Relaxed point defects in Sc4C3 (I-43d)

Each is one defect in a periodic cell, named by the atoms that it adds and removes. Nearby atoms may have rearranged, and its site needn't be the most stable one. Unless it was free, the lattice is the bulk crystal's, which may come from another functional.

One interstitial Cd atom (C30CdSc40), relaxed in r2SCAN with the lattice free:
71
Lattice="7.2829 0.0001 -7.2832 0 -7.283 -7.2831 3.6096 25.5222 3.6101" pbc="T T T"
C 7.337 1.868 -11.998
Sc 6.946 -3.291 -11.307
Sc 7.654 -0.327 -11.302
C 5.495 -0.945 -10.969
C 9.2 12.032 -10.9
C 3.726 -5.461 -10.385
Sc 8.126 2.811 -10.126
Sc 5.782 1.353 -9.386
Sc 8.974 9.247 -9.279
C 6.255 3.6 -9.183
C 8.133 7.249 -9.057
C 8.209 14.574 -9.092
Sc 5.894 -1.532 -8.807
Sc 5.864 5.762 -8.818
Cd 2.311 -5.939 -8.659
Sc 8.859 12.446 -8.702
C 3.74 -1.834 -8.24
Sc 3.408 0.246 -7.561
Sc 4.071 3.318 -7.605
C 5.465 8.184 -7.267
C 9.16 17.294 -7.323
C 1.833 -4.213 -7.244
C 5.488 0.925 -7.23
Sc 6.951 3.284 -6.988
Sc 7.003 10.525 -7.003
Sc 7.036 17.818 -7.009
Sc 7.62 7.573 -6.899
Sc 7.613 14.876 -6.927
C 7.284 5.443 -6.37
C 7.271 12.707 -6.422
Sc 5.033 13.187 -5.936
Sc 2.163 -2.24 -5.783
Sc 2.152 5.074 -5.794
Sc 5.127 5.81 -5.842
Sc 9.412 19.692 -5.824
C 2.73 -0.085 -5.481
C 4.599 3.653 -5.475
C 2.754 7.235 -5.504
C 4.548 10.95 -5.456
C 10.044 21.831 -5.518
Sc 2.301 2.071 -5.187
Sc 5.145 16.091 -5.157
Sc 9.55 16.645 -5.195
Sc 5.186 1.492 -5.075
Sc 5.175 8.785 -5.106
C 7.352 16.303 -4.781
Sc 6.644 11.576 -4.325
Sc 7.695 14.253 -3.966
Sc 7.685 21.543 -3.933
C 5.514 13.673 -3.699
C 1.787 4.682 -3.632
Sc 7.396 18.108 -3.573
Sc 3.345 14.178 -3.356
Sc 3.982 3.986 -3.316
Sc 3.364 6.866 -3.35
Sc 3.967 11.217 -3.274
Sc 3.96 18.467 -3.284
C 3.688 9.025 -2.836
C 3.647 16.343 -2.76
Sc 8.798 23.988 -2.171
Sc 5.775 15.953 -2.111
C 0.585 -0.071 -1.854
C 6.188 18.151 -1.769
Sc 5.812 20.358 -1.557
Sc 1.584 5.155 -1.386
C 3.703 12.755 -0.933
C 3.673 20.052 -0.924
Sc 3.323 14.897 -0.363
Sc 4.042 17.89 -0.342
C 1.913 10.087 0.002
C 5.451 22.742 -0.013
